Relaxed crystal structures

Al2Te3 (Cc), relaxed in r2SCAN:
{"group": "Cc", "cell": {"a": 7.326, "b": 12.862, "c": 7.286, "beta": 108.6}, "sites": [["Al", "4a", 0, 0.4143, 0], ["Al", "4a", -0.0305, 0.7504, -0.0025], ["Te", "4a", 0.339, 0.078, 0.1155], ["Te", "4a", 0.3668, 0.4148, 0.1365], ["Te", "4a", 0.3562, 0.7432, 0.1111]]}

InAlTe3 (Cc), relaxed in r2SCAN:
{"group": "Cc", "cell": {"a": 7.544, "b": 13.088, "c": 7.552, "beta": 110.4}, "sites": [["In", "4a", 0, 0.411, 0], ["Al", "4a", -0.0286, 0.7507, 0.0014], ["Te", "4a", 0.3262, 0.0848, 0.1004], ["Te", "4a", 0.3859, 0.4126, 0.1446], ["Te", "4a", 0.3508, 0.7344, 0.1229]]}

Al2Te3 (Imm2), relaxed in r2SCAN:
{"group": "Imm2", "cell": {"a": 4.197, "b": 12.696, "c": 6.152}, "sites": [["Al", "4d", 0, 0.3391, 0], ["Te", "4d", 0, 0.1615, 0.7699], ["Te", "2b", 0, 0.5, 0.7512]]}

Ga2Te3 (Cc), relaxed in r2SCAN:
{"group": "Cc", "cell": {"a": 12.762, "b": 7.325, "c": 8.013, "beta": 120.38}, "sites": [["Ga", "4a", 0, 0.0632, 0], ["Ga", "4a", 0.3377, 0.0934, 0.0078], ["Te", "4a", 0.1368, 0.1057, 0.3842], ["Te", "4a", 0.4751, 0.0845, 0.3925], ["Te", "4a", 0.7913, 0.0899, 0.353]]}

InAlTe3 (Cc), relaxed in r2SCAN:
{"group": "Cc", "cell": {"a": 13.149, "b": 7.575, "c": 8.219, "beta": 120.4}, "sites": [["Al", "4a", 0, 0.0665, 0], ["In", "4a", 0.341, 0.102, 0.0081], ["Te", "4a", 0.1294, 0.0967, 0.3785], ["Te", "4a", 0.4868, 0.0936, 0.4049], ["Te", "4a", 0.7956, 0.0745, 0.3399]]}

InAlTe3 (P61), relaxed in r2SCAN:
{"group": "P6_1", "cell": {"a": 7.626, "c": 20.676}, "sites": [["Al", "6a", 0.3342, 0.0198, 0], ["In", "6a", -0.003, 0.33, 0.9689], ["Te", "6a", 0.3758, 0.3544, 0.953], ["Te", "6a", 0.9886, 0.7022, 0.9611], ["Te", "6a", 0.637, 0.9564, 0.9834]]}
